Relaxed point defects in Co2Ni3 (P4132)

Each is one defect in a periodic cell, named by the atoms that it adds and removes. Nearby atoms may have rearranged, and its site needn't be the most stable one. Unless it was free, the lattice is the bulk crystal's, which may come from another functional.

One interstitial H atom (Co16HNi24, net moment 45.7 μB), relaxed in r2SCAN with the lattice free:
41
Lattice="-6.0084 -0.0035 -6.0084 0.0035 6.0084 -6.0084 6.0084 -6.0084 -0.0035" pbc="T T T"
Co -1.117 1.882 -10.898
Ni -2.722 3.75 -10.248
Co -4.872 4.872 -10.149
Ni -1.217 -0.274 -9.768
Ni 0.759 1.222 -9.3
Co 2.637 -0.375 -8.652
Ni -2.248 1.775 -8.743
Ni -4.224 3.275 -8.272
Co -1.869 -1.88 -7.891
Co -1.87 4.123 -7.903
Ni 0.282 -0.756 -7.798
Ni -0.273 -3.758 -7.243
Co 1.876 1.131 -7.152
Ni -0.273 2.247 -7.243
Co -4.133 1.127 -7.149
Ni -1.774 0.27 -6.769
Ni 4.243 0.277 -6.775
Co -2.627 2.615 -6.396
Ni -3.753 -1.231 -6.291
Ni 2.252 -1.237 -6.299
Ni -0.747 -1.781 -5.741
Ni -0.74 4.223 -5.747
Co 0.387 -5.634 -5.645
Co 0.375 0.369 -5.647
Ni 1.227 -3.287 -5.267
H 3.76 -0.754 -5.267
Ni 1.229 2.724 -5.266
Co -1.126 1.87 -4.885
Ni -3.276 0.747 -4.79
Ni 2.729 0.754 -4.784
Ni 3.277 -2.262 -4.236
Co 1.121 -1.132 -4.136
Ni -1.224 -0.28 -3.763
Co -0.367 -2.639 -3.383
Co 5.644 -2.638 -3.383
Ni 0.752 1.222 -3.288
Ni 3.758 -4.231 -2.737
Co 2.628 -0.376 -2.628
Ni 1.781 -2.73 -2.259
Ni 0.281 -0.754 -1.788
Co 3.377 -3.378 -0.382
